Relaxed point defects in Na2Ge2Se5 (Pna21)

Each is one defect in a periodic cell, named by the atoms that it adds and removes. Nearby atoms may have rearranged, and its site needn't be the most stable one. Unless it was free, the lattice is the bulk crystal's, which may come from another functional.

One Se vacancy (Ge16Na16Se39, charge +2), loosely relaxed in r2SCAN+rVV10:
71
Lattice="0 12.2919 0 0 6.146 -11.1427 -13.8357 0 0" pbc="T T T"
Se -6.895 6.18 -11.076
Na -6.423 9.253 -11.094
Se -6.884 12.325 -11.095
Na -6.456 15.418 -11.084
Ge -2.196 8.989 -10.696
Ge -2.176 15.115 -10.663
Ge -9.123 6.39 -10.567
Se -3.048 6.758 -10.567
Ge -9.09 12.559 -10.578
Se -2.947 12.858 -10.564
Se -10.033 8.593 -10.475
Se -9.92 14.782 -10.428
Se -9.827 11.371 -8.57
Na -12.524 15.607 -8.608
Na -12.809 9.095 -8.493
Se -2.249 9.853 -8.462
Na -5.864 12.243 -8.469
Se -9.162 5.468 -8.374
Se -2.254 16.019 -8.45
Na -6.119 6.159 -8.316
Se -12.971 6.213 -8.224
Se -6.177 9.28 -8.169
Se -6.191 15.277 -8.137
Ge -4.104 8.997 -7.242
Ge -4.104 15.187 -7.221
Ge -10.965 6.373 -7.122
Se -3.393 6.739 -6.803
Se -3.4 12.89 -6.821
Se -10.077 8.561 -6.644
Ge -9.445 12.544 -6.575
Se -9.794 14.881 -6.645
Se -13.649 15.137 -5.928
Na -0.578 6.099 -5.722
Se -13.743 9.444 -5.738
Na -0.53 12.309 -5.572
Se -7.033 6.114 -5.55
Na -7.196 3.183 -5.354
Na -7.312 9.054 -5.445
Se -7.249 12.17 -5.367
Ge -11.561 3.242 -5.067
Ge -4.806 5.883 -5.054
Ge -4.792 12.017 -5.121
Ge -11.551 9.524 -5.048
Se -4.05 9.787 -4.958
Se -3.937 3.65 -4.944
Se -10.953 5.537 -4.881
Se -10.738 11.789 -4.771
Na -0.877 3.124 -2.994
Se -11.668 2.396 -2.864
Se -4.76 6.834 -2.876
Se -11.653 8.564 -2.87
Na -0.866 9.282 -2.895
Se -4.878 12.931 -2.93
Na -7.84 6.127 -2.756
Se -0.917 6.162 -2.814
Se -0.956 12.357 -2.692
Na -7.975 12.265 -2.602
Se -7.808 3.044 -2.524
Se -7.796 9.218 -2.545
Ge -2.91 5.935 -1.698
Ge -2.985 12.079 -1.672
Ge -9.861 3.291 -1.569
Ge -9.844 9.424 -1.563
Se -3.654 3.683 -1.256
Se -3.662 9.816 -1.208
Se -10.563 5.552 -1.133
Se -10.613 11.651 -1.085
Na -13.473 6.177 -0.246
Na -13.442 0.046 -0.059
Se -13.814 3.157 -0.056
Se -13.789 9.212 -0.036

One Se vacancy (Ge16Na16Se39, charge -2), loosely relaxed in r2SCAN+rVV10:
71
Lattice="0 12.2919 0 0 6.146 -11.1427 -13.8357 0 0" pbc="T T T"
Se -13.744 9.232 -11.09
Ge -9.174 6.408 -10.705
Ge -2.126 8.954 -10.58
Ge -9.02 12.646 -10.554
Ge -2.081 15.09 -10.645
Se -2.954 6.718 -10.464
Se -9.839 8.726 -10.513
Se -2.897 12.85 -10.499
Se -9.657 14.871 -10.351
Se -9.158 5.476 -8.493
Na -6.133 6.161 -8.43
Se -2.191 9.856 -8.371
Se -9.106 11.644 -8.394
Na -6.056 12.305 -8.375
Na -12.793 15.388 -8.429
Se -2.112 15.968 -8.425
Se -6 15.349 -8.266
Se -12.99 6.134 -8.236
Se -6.057 9.211 -8.187
Na -12.967 9.269 -8.222
Se -12.925 12.373 -8.221
Ge -10.934 6.463 -7.243
Ge -3.986 15.11 -7.211
Ge -4.034 8.969 -7.147
Ge -10.903 12.562 -7.115
Se -10.282 8.707 -6.99
Se -10.201 14.879 -6.751
Se -3.289 6.712 -6.738
Se -3.245 12.868 -6.7
Se -0.024 3.104 -5.58
Se -6.974 6.103 -5.609
Na -0.39 6.25 -5.593
Na -7.613 9.213 -5.616
Se -6.959 12.311 -5.579
Na -7.407 15.355 -5.633
Na -0.204 12.152 -5.529
Se -13.784 9.184 -5.435
Ge -4.768 5.851 -5.054
Ge -11.651 3.433 -5.046
Ge -4.756 12.025 -5.031
Se -3.926 3.623 -4.942
Se -10.883 5.706 -4.928
Se -3.954 9.782 -4.891
Se -10.812 11.705 -4.928
Ge -11.464 9.234 -4.767
Se -11.581 2.462 -2.868
Na -8.107 12.122 -2.876
Na -0.794 3.087 -2.777
Na -7.825 6.211 -2.807
Se -4.684 6.779 -2.849
Na -0.994 9.218 -2.844
Se -4.752 12.896 -2.81
Se -7.768 3.133 -2.689
Se -8.043 9.149 -2.738
Se -0.823 6.112 -2.641
Se -0.865 12.326 -2.618
Ge -10.249 9.151 -1.739
Ge -9.779 3.392 -1.62
Ge -2.851 5.881 -1.612
Ge -2.887 12.063 -1.588
Se -3.601 3.632 -1.153
Se -10.504 5.662 -1.158
Se -10.659 11.664 -1.155
Se -3.616 9.801 -1.137
Se -13.714 9.22 -0.103
Na -6.779 9.227 -0.133
Se -6.942 12.295 -0.102
Na -13.279 0.044 -0.018
Na -6.541 3.059 -0.02
Na -13.284 6.148 -0.013
Se -6.824 6.097 -0.013

One Se vacancy (Ge16Na16Se39, charge +1, atomic moments summing to 0.7 μB), loosely relaxed in r2SCAN+rVV10:
71
Lattice="0 12.2919 0 0 6.146 -11.1427 -13.8357 0 0" pbc="T T T"
Na -6.5 9.197 -11.121
Se -13.756 15.265 -11.125
Na -6.499 15.34 -11.141
Se -6.836 18.429 -11.134
Se -7.118 12.23 -10.895
Ge -9.044 6.45 -10.609
Ge -2.159 8.94 -10.643
Ge -9.357 12.581 -10.579
Ge -2.15 15.068 -10.602
Se -2.966 6.699 -10.499
Se -9.863 8.695 -10.458
Se -2.98 12.828 -10.499
Se -9.91 14.899 -10.509
Se -10.731 11.78 -8.745
Na -12.804 9.066 -8.466
Na -12.462 15.494 -8.522
Se -9.092 5.53 -8.406
Na -6.002 6.14 -8.356
Se -2.193 9.81 -8.421
Na -5.823 12.271 -8.398
Se -2.175 15.986 -8.402
Se -12.916 6.164 -8.259
Se -6.069 9.217 -8.213
Se -6.066 15.344 -8.209
Ge -10.914 6.414 -7.161
Ge -4.044 8.961 -7.186
Ge -4.036 15.153 -7.186
Se -3.323 6.708 -6.715
Se -10.117 8.655 -6.699
Ge -9.664 12.484 -6.664
Se -3.312 12.878 -6.74
Se -9.878 14.9 -6.612
Se -13.7 15.211 -5.822
Na -0.464 6.122 -5.679
Se -13.828 9.278 -5.7
Se -7.121 12.244 -5.653
Se -7.013 6.137 -5.559
Na -0.421 12.274 -5.555
Na -7.203 3.151 -5.479
Na -7.313 9.121 -5.545
Ge -11.572 3.326 -5.055
Ge -11.631 9.531 -5.068
Ge -4.79 11.977 -5.08
Ge -4.805 5.873 -5.017
Se -3.969 3.631 -4.904
Se -10.949 5.632 -4.897
Se -3.989 9.749 -4.91
Se -11.063 11.835 -4.847
Se -11.655 2.45 -2.858
Na -0.914 3.085 -2.943
Se -11.654 8.632 -2.864
Se -4.786 12.892 -2.88
Se -4.793 6.77 -2.804
Na -0.895 9.23 -2.846
Na -7.844 12.3 -2.771
Na -7.824 6.142 -2.719
Se -0.947 6.131 -2.748
Se -0.903 12.29 -2.661
Se -7.792 3.087 -2.601
Se -7.781 9.244 -2.641
Ge -9.828 3.328 -1.589
Ge -2.932 5.891 -1.628
Ge -9.816 9.52 -1.633
Ge -2.929 12.042 -1.619
Se -10.615 5.596 -1.295
Se -3.654 3.636 -1.174
Se -3.617 9.778 -1.166
Se -10.524 11.779 -1.173
Na -13.45 6.106 -0.178
Na -13.376 12.267 -0.064
Se -13.785 3.115 -0.038

One Se vacancy (Ge16Na16Se39, charge -1, atomic moments summing to 0.7 μB), relaxed in r2SCAN+rVV10:
71
Lattice="0 12.2919 0 0 6.146 -11.1427 -13.8357 0 0" pbc="T T T"
Se -13.735 9.217 -11.08
Na -13.323 12.277 -11.119
Ge -9.162 6.382 -10.722
Ge -2.116 8.948 -10.569
Ge -9.096 12.643 -10.619
Se -9.885 14.852 -10.56
Ge -2.104 15.091 -10.632
Se -2.961 6.717 -10.456
Se -9.862 8.68 -10.511
Se -2.916 12.85 -10.491
Se -9.138 5.53 -8.48
Na -6.069 6.158 -8.452
Se -2.16 9.858 -8.358
Se -9.138 11.654 -8.447
Na -6.02 12.304 -8.41
Na -12.817 15.386 -8.421
Se -2.122 15.978 -8.42
Se -5.994 15.359 -8.266
Se -12.954 6.198 -8.2
Se -6.024 9.208 -8.231
Na -12.927 9.26 -8.202
Se -12.964 12.33 -8.175
Ge -10.908 6.461 -7.183
Ge -4.013 8.967 -7.161
Ge -3.984 15.111 -7.204
Ge -10.927 12.523 -7.127
Se -10.198 14.813 -6.752
Se -3.264 6.713 -6.739
Se -10.225 8.704 -6.736
Se -3.244 12.863 -6.712
Se -0.026 3.106 -5.598
Se -6.947 6.113 -5.624
Na -0.409 6.205 -5.569
Na -7.435 9.201 -5.632
Se -6.951 12.308 -5.616
Na -7.375 15.355 -5.638
Na -0.301 12.232 -5.505
Se -13.755 9.189 -5.345
Ge -11.653 3.4 -5.054
Ge -4.745 5.856 -5.054
Ge -4.753 12.03 -5.038
Se -3.926 3.621 -4.936
Se -10.841 5.652 -4.903
Se -3.974 9.777 -4.902
Se -10.819 11.747 -4.884
Ge -11.496 9.366 -4.691
Se -11.613 2.448 -2.875
Na -8.045 12.199 -2.904
Na -0.817 3.087 -2.775
Na -7.819 6.175 -2.837
Se -4.693 6.779 -2.844
Se -7.95 9.183 -2.772
Na -1.052 9.203 -2.779
Se -4.753 12.912 -2.82
Se -7.792 3.105 -2.688
Se -0.823 6.115 -2.623
Se -0.872 12.31 -2.601
Ge -10.152 9.252 -1.927
Ge -9.806 3.35 -1.623
Ge -2.86 5.885 -1.606
Ge -2.902 12.065 -1.582
Se -10.549 5.612 -1.201
Se -10.657 11.655 -1.214
Se -3.593 3.633 -1.137
Se -3.64 9.806 -1.124
Se -13.726 9.212 -0.07
Na -6.74 9.231 -0.114
Se -6.94 12.261 -0.116
Na -13.312 0.019 -0.001
Na -6.514 3.064 -0.042
Se -6.885 6.154 -0.035

One Ge vacancy (Ge15Na16Se40, charge -4), loosely relaxed in r2SCAN+rVV10:
71
Lattice="0 12.2919 0 0 6.146 -11.1427 -13.8357 0 0" pbc="T T T"
Na -13.468 6.366 -11.118
Se -13.808 9.337 -11.014
Ge -9.092 6.411 -10.591
Ge -9.014 12.552 -10.638
Ge -2.179 15.023 -10.613
Se -3.004 6.839 -10.499
Se -2.947 12.749 -10.546
Se -9.752 14.795 -10.505
Se -9.833 8.694 -10.428
Ge -2.29 9.302 -10.415
Se -9.166 5.278 -8.516
Na -6.071 6.198 -8.414
Se -9.084 11.697 -8.433
Na -6.069 12.275 -8.375
Na -12.873 15.376 -8.385
Se -2.242 15.88 -8.379
Se -12.954 6.066 -8.264
Na -12.652 9.344 -8.333
Se -12.865 12.424 -8.308
Se -6.105 15.318 -8.266
Se -5.797 9.271 -8.194
Se -1.774 9.694 -7.639
Ge -10.885 6.457 -7.283
Ge -4.109 15.035 -7.175
Se -10.211 8.622 -7.096
Ge -10.903 12.561 -7.067
Ge -3.915 8.943 -6.906
Se -10.195 14.896 -6.799
Se -3.364 6.6 -6.687
Se -3.345 12.781 -6.73
Na -0.398 6.231 -5.657
Se -0.369 9.246 -5.725
Na -7.757 9.303 -5.671
Se -7.052 6.106 -5.619
Se -7.037 12.327 -5.58
Na -7.45 15.35 -5.606
Se -0.032 3.068 -5.534
Na -0.044 12.175 -5.537
Ge -11.631 3.397 -5.058
Se -10.94 5.672 -4.957
Ge -4.86 5.759 -5.035
Se -10.908 11.573 -5.043
Ge -4.839 11.963 -5.02
Se -4.1 3.494 -4.895
Se -4.232 9.694 -4.662
Se -11.53 2.373 -2.896
Se -4.703 6.811 -2.909
Se -11.699 8.589 -2.928
Na -8.122 12.285 -2.885
Na -7.887 6.202 -2.833
Na -0.776 9.315 -2.836
Se -4.786 12.849 -2.812
Se -7.704 3.086 -2.662
Na -0.695 3.096 -2.666
Se -0.824 6.254 -2.712
Se -7.868 9.261 -2.671
Se -0.926 12.298 -2.622
Ge -2.856 5.851 -1.723
Ge -9.99 9.38 -1.7
Ge -9.733 3.268 -1.585
Se -3.469 3.587 -1.537
Ge -2.925 12.065 -1.513
Se -10.451 5.548 -1.235
Se -3.679 9.77 -1.092
Se -10.59 11.696 -1.112
Se -6.883 0.046 -0.064
Na -6.147 3.055 -0.123
Se -6.791 6.117 -0.055
Na -13.242 6.188 -0.116
Na -6.6 9.256 -0.066
Se -13.83 9.245 -0.019

One Ge vacancy (Ge15Na16Se40, charge -3, atomic moments summing to 0.6 μB), relaxed in r2SCAN+rVV10:
71
Lattice="0 12.2919 0 0 6.146 -11.1427 -13.8357 0 0" pbc="T T T"
Se -6.906 6.161 -11.139
Na -13.523 6.334 -11.119
Se -0.003 9.309 -11.07
Ge -9.005 12.595 -10.677
Ge -9.129 6.415 -10.593
Ge -2.165 15.028 -10.609
Se -2.998 6.818 -10.497
Se -9.861 8.694 -10.474
Se -2.929 12.756 -10.53
Se -9.778 14.825 -10.509
Ge -2.309 9.284 -10.421
Se -9.045 11.69 -8.497
Se -9.168 5.528 -8.381
Na -5.95 6.196 -8.406
Na -12.677 9.296 -8.447
Na -6.014 12.292 -8.387
Na -12.827 15.388 -8.418
Se -2.226 15.899 -8.381
Se -12.885 12.399 -8.33
Se -6.089 15.333 -8.262
Se -12.995 6.128 -8.222
Se -5.778 9.281 -8.198
Se -1.755 9.692 -7.657
Ge -10.988 6.544 -7.159
Ge -10.887 12.489 -7.179
Ge -4.091 15.061 -7.173
Se -10.296 8.784 -6.872
Ge -3.893 8.956 -6.91
Se -3.342 6.613 -6.683
Se -3.337 12.8 -6.723
Se -10.168 14.782 -6.73
Se -0.356 9.246 -5.74
Na -7.593 9.276 -5.663
Se -7.018 6.107 -5.622
Na -0.477 6.222 -5.624
Na -0.219 12.181 -5.602
Se -7.03 12.328 -5.585
Na -7.391 15.345 -5.595
Se -0.035 15.316 -5.579
Se -10.84 11.262 -5.21
Ge -11.654 3.369 -5.066
Ge -4.829 5.774 -5.019
Ge -4.832 11.977 -5.017
Se -4.067 3.51 -4.89
Se -10.966 5.647 -4.897
Se -4.214 9.709 -4.667
Se -11.693 8.62 -2.959
Se -11.567 2.378 -2.889
Se -4.699 6.835 -2.9
Na -7.848 6.204 -2.845
Na -0.791 9.296 -2.836
Na -7.95 12.248 -2.808
Se -4.791 12.856 -2.803
Na -0.778 3.083 -2.712
Se -0.845 6.237 -2.709
Se -7.854 9.256 -2.658
Se -7.734 3.068 -2.642
Se -0.942 12.29 -2.642
Ge -2.875 5.85 -1.703
Ge -9.981 9.388 -1.711
Ge -9.768 3.302 -1.603
Se -3.515 3.594 -1.52
Ge -2.931 12.051 -1.515
Se -10.472 5.581 -1.249
Se -3.668 9.756 -1.095
Se -10.609 11.691 -1.109
Na -6.174 3.044 -0.105
Se -6.785 6.147 -0.075
Na -13.307 6.151 -0.128
Na -6.555 9.256 -0.062
Se -13.815 9.252 -0.02

One interstitial Se atom (Ge16Na16Se41, charge -2), loosely relaxed in r2SCAN+rVV10:
73
Lattice="0 12.2919 0 0 6.146 -11.1427 -13.8357 0 0" pbc="T T T"
Na -6.432 8.959 -11.137
Se -13.677 9.345 -11.084
Se -13.585 15.743 -11.133
Se -6.815 18.322 -11.084
Se -6.68 11.972 -10.899
Ge -9.056 12.753 -10.842
Ge -1.934 15.032 -10.789
Ge -2.093 8.966 -10.72
Ge -9.04 6.426 -10.635
Se -2.876 6.721 -10.588
Se -9.831 8.676 -10.503
Se -3.117 12.794 -10.491
Se -10.33 14.836 -10.495
Se -4.676 10.909 -9.879
Se -9.298 11.708 -8.593
Se -9.176 5.491 -8.455
Se -2.263 16.025 -8.516
Na -12.876 9.334 -8.366
Se -2.236 9.641 -8.407
Na -13.039 15.502 -8.358
Na -6.113 5.952 -8.264
Se -13.019 6.285 -8.203
Se -13.119 12.439 -8.218
Se -6.122 15.256 -8.208
Na -6.412 12.314 -8.143
Se -6.305 8.857 -7.974
Ge -11.025 12.597 -7.278
Ge -4.019 15.065 -7.271
Ge -10.978 6.423 -7.187
Ge -4.161 8.849 -7.146
Se -10.193 8.666 -6.764
Se -3.335 12.799 -6.753
Se -10.272 14.849 -6.794
Se -3.361 6.624 -6.694
Se -0.11 3.22 -5.591
Na -0.493 6.27 -5.551
Se -0.079 9.322 -5.633
Na -0.534 12.413 -5.599
Na -7.418 15.225 -5.546
Se -7.069 5.966 -5.447
Se -7.064 12.119 -5.448
Na -7.452 9.038 -5.337
Ge -11.716 3.407 -5.072
Ge -11.692 9.57 -5.109
Se -3.995 3.528 -4.975
Ge -4.821 5.76 -5.001
Se -10.891 11.799 -4.992
Ge -4.795 11.964 -5.034
Se -10.876 5.643 -4.912
Se -3.963 9.724 -4.9
Se -11.565 2.311 -2.959
Se -11.645 8.65 -2.921
Se -4.693 13.003 -2.891
Na -0.575 3.262 -2.759
Se -4.684 6.72 -2.828
Na -0.738 9.42 -2.778
Na -7.716 12.18 -2.685
Se -0.792 12.445 -2.707
Se -7.76 2.962 -2.622
Na -7.669 5.96 -2.6
Se -0.764 6.375 -2.585
Se -7.809 9.058 -2.402
Ge -9.818 3.312 -1.651
Ge -2.831 12.081 -1.71
Se -3.256 3.516 -1.58
Ge -2.792 5.873 -1.617
Ge -9.898 9.489 -1.521
Se -10.632 5.51 -1.431
Se -3.467 9.827 -1.394
Se -10.46 11.812 -1.278
Na -13.317 0.211 -0.039
Na -13.139 6.411 -0.018
Na -6.066 8.947 -0.015

One interstitial Na atom (Ge16Na17Se40, charge +1), relaxed in r2SCAN+rVV10:
73
Lattice="0 12.2919 0 0 6.146 -11.1427 -13.8357 0 0" pbc="T T T"
Na -6.711 9.045 -11.124
Se -6.848 12.258 -11.084
Se -6.813 18.388 -11.129
Ge -9.04 6.347 -10.621
Ge -2.078 8.895 -10.628
Ge -9.106 12.504 -10.614
Se -2.562 12.901 -10.58
Ge -2.044 15.231 -10.645
Se -2.934 6.684 -10.531
Se -9.843 8.6 -10.509
Se -9.885 14.749 -10.482
Na -4.506 11.173 -9.633
Se -9.298 11.486 -8.469
Se -9.106 5.472 -8.41
Na -12.854 9.214 -8.395
Se -2.17 9.806 -8.394
Na -12.905 15.363 -8.41
Se -2.192 16.01 -8.394
Se -12.956 6.148 -8.265
Na -6.056 6.234 -8.337
Se -6.046 9.262 -8.178
Se -13.064 12.304 -8.246
Na -6.738 12.75 -8.159
Se -6.099 15.526 -8.22
Ge -10.956 6.338 -7.181
Ge -11.049 12.496 -7.186
Ge -4.075 15.137 -7.218
Ge -4.015 8.933 -7.128
Se -3.48 12.818 -6.882
Se -10.236 14.723 -6.786
Se -3.301 6.682 -6.747
Se -10.197 8.576 -6.719
Na -0.451 6.118 -5.67
Na -7.449 3.152 -5.562
Se -0.056 9.184 -5.614
Na -0.591 12.259 -5.649
Se -0.069 15.323 -5.634
Se -6.965 6.19 -5.534
Na -7.43 9.223 -5.542
Se -7.094 12.269 -5.455
Ge -11.701 3.299 -5.081
Ge -11.689 9.456 -5.056
Ge -4.846 12.02 -5.059
Ge -4.758 5.847 -5.029
Se -3.988 3.592 -4.933
Se -10.875 5.528 -4.92
Se -3.978 9.799 -4.9
Se -10.899 11.701 -4.927
Se -11.617 2.361 -2.887
Se -11.595 8.512 -2.87
Se -4.692 12.969 -2.869
Na -0.838 3.055 -2.845
Na -7.773 6.111 -2.763
Se -0.722 6.08 -2.75
Se -4.62 6.775 -2.83
Na -0.81 9.232 -2.822
Se -7.755 3.06 -2.657
Na -7.788 12.25 -2.715
Se -0.827 12.3 -2.702
Se -7.73 9.168 -2.613
Ge -2.726 5.9 -1.688
Ge -2.849 12.061 -1.668
Ge -9.795 3.25 -1.643
Ge -9.772 9.393 -1.615
Se -10.511 5.515 -1.216
Se -3.571 9.796 -1.198
Se -10.494 11.651 -1.189
Se -3.61 3.707 -1.087
Na -13.296 0.064 -0.075
Na -13.31 6.221 -0.061
Se -13.726 3.085 -0.033
Na -6.403 9.228 -0.02
Se -13.683 9.378 -0.041

One interstitial Ge atom (Ge17Na16Se40, charge +4), loosely relaxed in r2SCAN+rVV10:
73
Lattice="0 12.2919 0 0 6.146 -11.1427 -13.8357 0 0" pbc="T T T"
Na -13.542 6.151 -11.112
Na -13.475 12.313 -11.12
Se -0.059 9.238 -11.05
Ge -9.14 6.291 -10.707
Ge -2.305 8.954 -10.703
Ge -2.105 15.124 -10.663
Ge -9 12.478 -10.641
Se -2.932 12.887 -10.553
Se -3.096 6.729 -10.516
Se -10.137 8.518 -10.535
Se -9.816 14.716 -10.389
Na -5.671 6 -8.611
Se -2.788 10.147 -8.618
Na -5.782 12.415 -8.474
Se -8.878 5.86 -8.351
Ge -8.727 8.927 -8.421
Se -6.192 9.277 -8.395
Na -12.868 15.279 -8.424
Se -2.091 15.992 -8.428
Na -13.215 9.218 -8.322
Se -9.05 11.54 -8.348
Se -5.982 15.384 -8.268
Se -12.834 6.181 -8.167
Se -12.963 12.212 -8.193
Ge -3.963 15.176 -7.208
Ge -10.874 6.306 -7.058
Ge -4.098 8.909 -7.1
Ge -10.991 12.458 -7.11
Se -3.267 6.719 -6.855
Se -10.169 14.705 -6.766
Se -3.234 12.931 -6.7
Se -10.028 8.519 -6.315
Na -7.334 3.133 -5.68
Se -6.883 6.299 -5.703
Se -6.973 12.344 -5.706
Na -0.421 6.096 -5.56
Se -0.093 9.243 -5.577
Na -0.499 12.326 -5.556
Se -0.023 15.326 -5.606
Na -7.11 9.338 -5.301
Ge -4.705 5.889 -5.082
Ge -4.786 12.103 -5.091
Ge -11.658 3.241 -5.044
Se -3.921 3.662 -4.932
Ge -11.808 9.635 -4.868
Se -4.093 9.796 -4.906
Se -10.784 5.455 -4.847
Se -10.881 11.799 -4.806
Na -7.722 6.181 -2.871
Se -4.634 6.897 -2.933
Na -7.94 12.277 -2.934
Se -4.813 12.912 -2.859
Se -11.689 2.424 -2.781
Na -0.91 3.123 -2.809
Se -11.629 8.46 -2.825
Na -1.018 9.232 -2.809
Se -7.832 3.107 -2.712
Se -0.784 6.166 -2.667
Se -0.906 12.333 -2.638
Se -7.775 9.227 -2.533
Ge -9.833 3.419 -1.706
Ge -2.831 5.956 -1.681
Ge -2.942 12.076 -1.647
Ge -9.807 9.361 -1.523
Se -3.596 3.681 -1.372
Se -3.635 9.824 -1.159
Se -10.602 5.58 -1.081
Se -10.701 11.558 -1.089
Na -6.244 3.019 -0.301
Se -13.728 9.257 -0.061
Se -6.936 12.346 -0.108
Se -6.813 6.024 -0.041
Na -6.363 9.146 -0.018

One interstitial Ge atom (Ge17Na16Se40, charge +2), loosely relaxed in r2SCAN+rVV10:
73
Lattice="0 12.2919 0 0 6.146 -11.1427 -13.8357 0 0" pbc="T T T"
Se -6.808 12.196 -11.082
Ge -9.05 6.327 -10.624
Ge -2.095 8.853 -10.591
Ge -9.085 12.466 -10.61
Se -2.534 12.938 -10.565
Ge -2.032 15.281 -10.632
Se -2.964 6.666 -10.482
Se -9.867 8.577 -10.539
Se -9.835 14.721 -10.493
Ge -4.494 11.139 -9.515
Se -9.263 11.46 -8.459
Se -9.091 5.451 -8.415
Na -5.99 6.185 -8.405
Na -12.783 9.223 -8.427
Se -2.303 9.952 -8.405
Na -12.861 15.354 -8.413
Se -2.166 16.025 -8.374
Se -12.959 6.145 -8.282
Se -13.039 12.28 -8.268
Se -5.991 9.278 -8.23
Na -6.724 12.786 -8.161
Se -6.068 15.534 -8.238
Ge -10.951 6.327 -7.211
Ge -11.03 12.481 -7.196
Ge -4.057 15.159 -7.213
Ge -4.009 8.939 -7.027
Se -3.445 12.844 -6.825
Se -10.222 14.709 -6.797
Se -3.259 6.71 -6.743
Se -10.206 8.567 -6.738
Se -0.053 15.309 -5.652
Na -7.455 3.181 -5.594
Na -0.381 6.1 -5.645
Se -6.933 6.263 -5.614
Se -0.08 9.157 -5.644
Na -0.515 12.253 -5.641
Na -7.492 9.277 -5.529
Se -7.101 12.291 -5.457
Ge -11.686 3.275 -5.091
Ge -11.708 9.429 -5.076
Se -10.873 5.51 -4.953
Ge -4.755 5.871 -5.043
Ge -4.862 12.039 -5.036
Se -3.995 3.62 -4.924
Se -10.929 11.677 -4.939
Se -4.02 9.803 -4.82
Se -11.617 2.343 -2.89
Na -0.803 3.003 -2.894
Se -11.606 8.485 -2.883
Se -4.684 13.007 -2.853
Na -7.833 6.098 -2.84
Se -4.681 6.779 -2.827
Na -0.808 9.227 -2.843
Se -7.753 3.059 -2.695
Se -0.804 6 -2.728
Na -7.835 12.244 -2.721
Se -0.84 12.292 -2.687
Se -7.719 9.131 -2.622
Ge -9.789 3.234 -1.668
Ge -2.794 5.965 -1.656
Ge -2.858 12.075 -1.651
Ge -9.767 9.36 -1.631
Se -10.48 5.503 -1.229
Se -3.585 9.82 -1.166
Se -10.487 11.616 -1.197
Se -3.776 3.808 -0.821
Na -13.245 0.06 -0.089
Se -13.787 3.087 -0.053
Na -13.264 6.256 -0.073
Se -13.677 9.388 -0.052
Na -6.755 2.891 -0.032
Na -6.426 9.237 -0.018
Se -6.823 12.252 -0.008

One interstitial Ge atom (Ge17Na16Se40, charge +1, atomic moments summing to 0.6 μB), loosely relaxed in r2SCAN+rVV10:
73
Lattice="0 12.2919 0 0 6.146 -11.1427 -13.8357 0 0" pbc="T T T"
Na -6.751 9.078 -11.123
Se -6.85 12.219 -11.088
Se -6.811 18.404 -11.131
Ge -1.964 8.878 -10.696
Ge -9.04 6.342 -10.614
Ge -9.104 12.493 -10.631
Ge -2.034 15.282 -10.621
Se -2.858 6.686 -10.524
Se -9.855 8.595 -10.538
Se -2.542 12.951 -10.54
Se -9.883 14.741 -10.499
Ge -4.391 10.966 -9.442
Se -2.21 9.914 -8.558
Na -12.8 9.213 -8.481
Se -9.264 11.491 -8.47
Se -9.063 5.483 -8.4
Na -5.884 6.198 -8.382
Na -12.862 15.347 -8.449
Se -12.936 6.135 -8.305
Se -13.041 12.282 -8.298
Se -2.186 15.991 -8.344
Se -5.937 9.261 -8.193
Na -6.625 12.665 -8.176
Se -6.061 15.48 -8.249
Ge -10.943 6.339 -7.21
Ge -11.037 12.498 -7.218
Ge -4.068 15.087 -7.19
Ge -3.936 9.08 -6.812
Se -3.482 12.748 -6.773
Se -10.218 14.727 -6.827
Se -3.244 6.752 -6.668
Se -10.216 8.586 -6.738
Na -0.418 6.081 -5.689
Se -0.101 9.138 -5.669
Na -0.54 12.236 -5.686
Se -0.039 15.307 -5.681
Na -7.427 3.184 -5.592
Se -6.93 6.238 -5.601
Na -7.45 9.315 -5.542
Se -7.158 12.389 -5.446
Ge -11.673 3.285 -5.113
Ge -4.736 5.851 -5.054
Ge -11.737 9.446 -5.091
Se -10.883 5.526 -4.951
Se -10.964 11.694 -4.957
Se -4.015 3.574 -4.911
Ge -4.947 12.041 -4.931
Se -4.409 9.785 -4.478
Se -11.594 2.336 -2.928
Na -0.848 2.996 -2.943
Se -11.645 8.52 -2.891
Na -7.79 6.113 -2.808
Se -4.696 6.733 -2.821
Na -0.87 9.203 -2.847
Se -4.666 13.119 -2.807
Se -7.749 3.08 -2.672
Se -0.827 6.017 -2.747
Na -7.807 12.274 -2.704
Se -0.857 12.257 -2.744
Se -7.758 9.167 -2.63
Ge -9.795 3.255 -1.67
Ge -2.863 12.067 -1.668
Ge -2.802 5.963 -1.63
Ge -9.802 9.383 -1.633
Se -10.515 5.517 -1.24
Se -3.582 9.808 -1.166
Se -10.494 11.647 -1.184
Se -3.712 3.783 -0.892
Se -13.642 3.026 -0.187
Na -13.302 6.227 -0.112
Se -13.68 9.396 -0.061
Na -13.287 12.327 -0.122
Na -6.411 9.219 -0.037
